Relaxed structures: Sc4HfN4

One point defect at a time was put into Sc4HfN4: N vacancy (next to 3 Hf and 3 Sc); Hf vacancy. The perfect cell has 36 atoms. Its lattice was held, and the atoms relaxed.

Sc4HfN4 (R-3m), relaxed in r2SCAN:
{"group": "R-3m", "cell": {"a": 3.201, "c": 39.373}, "sites": [["Hf", "3a", 0, 0, 0], ["N", "6c", 0, 0, 0.0999], ["N", "6c", 0, 0, 0.3012], ["Sc", "6c", 0, 0, 0.2041], ["Sc", "6c", 0, 0, 0.3994]]}

A neutral N vacancy (next to 3 Hf and 3 Sc) in Sc4HfN4 (R-3m), 36-atom cell, relaxed in r2SCAN:
{"group": "R3m", "cell": {"a": 6.401, "c": 39.373}, "sites": [["Hf", "3a", 0, 0, 0.9994], ["Hf", "9b", 0.1701, 0.3401, 0.3342], ["N", "3a", 0, 0, 0.1004], ["N", "3a", 0, 0, 0.699], ["N", "3a", 0, 0, 0.9002], ["N", "9b", 0.0007, 0.5004, 0.9002], ["N", "9b", 0.001, 0.5005, 0.1002], ["N", "9b", 0.001, 0.5005, 0.6991], ["N", "9b", 0.1668, 0.3336, 0.6346], ["Sc", "3a", 0, 0, 0.2046], ["Sc", "3a", 0, 0, 0.3989], ["Sc", "3a", 0, 0, 0.6006], ["Sc", "3a", 0, 0, 0.7957], ["Sc", "9b", 0.0005, 0.5002, 0.7958], ["Sc", "9b", 0.0025, 0.5012, 0.2037], ["Sc", "9b", 0.0096, 0.5048, 0.5998], ["Sc", "9b", 0.1671, 0.3343, 0.7326]]}

A neutral N vacancy (next to 3 Hf and 3 Sc) in Sc4HfN4 (R-3m), 36-atom cell, relaxed in PBEsol:
{"group": "R3m", "cell": {"a": 6.358, "c": 39.06}, "sites": [["Hf", "3a", 0, 0, 0.0006], ["Hf", "9b", 0.0072, 0.5036, 0.9991], ["N", "3a", 0, 0, 0.1], ["N", "3a", 0, 0, 0.3008], ["N", "3a", 0, 0, 0.8995], ["N", "9b", 0.0002, 0.5001, 0.699], ["N", "9b", 0.1669, 0.3338, 0.6341], ["N", "9b", 0.1671, 0.3342, 0.4333], ["N", "9b", 0.1671, 0.3342, 0.2329], ["Sc", "3a", 0, 0, 0.2042], ["Sc", "3a", 0, 0, 0.3994], ["Sc", "3a", 0, 0, 0.6011], ["Sc", "3a", 0, 0, 0.7955], ["Sc", "9b", 0.0011, 0.5005, 0.6007], ["Sc", "9b", 0.1669, 0.3337, 0.5374], ["Sc", "9b", 0.1679, 0.3359, 0.1298], ["Sc", "9b", 0.1716, 0.3432, 0.7336]]}

A neutral Hf vacancy in Sc4HfN4 (R-3m), 36-atom cell, relaxed in r2SCAN:
{"group": "R-3m", "cell": {"a": 6.401, "c": 39.373}, "sites": [["Hf", "9e", 0, 0.5, 0], ["N", "6c", 0, 0, 0.0996], ["N", "6c", 0, 0, 0.3011], ["N", "18h", 0.0004, 0.5002, 0.8989], ["N", "18h", 0.0182, 0.5091, 0.2993], ["Sc", "6c", 0, 0, 0.2055], ["Sc", "6c", 0, 0, 0.3987], ["Sc", "18h", 0.0015, 0.5007, 0.7952], ["Sc", "18h", 0.0093, 0.5047, 0.6039]]}

A neutral Hf vacancy in Sc4HfN4 (R-3m), 36-atom cell, relaxed in PBEsol:
{"group": "R-3m", "cell": {"a": 6.358, "c": 39.06}, "sites": [["Hf", "9e", 0, 0.5, 0], ["N", "6c", 0, 0, 0.0999], ["N", "6c", 0, 0, 0.3009], ["N", "18h", 0.0003, 0.5001, 0.8988], ["N", "18h", 0.0168, 0.5084, 0.2992], ["Sc", "6c", 0, 0, 0.2053], ["Sc", "6c", 0, 0, 0.3988], ["Sc", "18h", 0.0014, 0.5007, 0.7954], ["Sc", "18h", 0.0087, 0.5044, 0.6037]]}
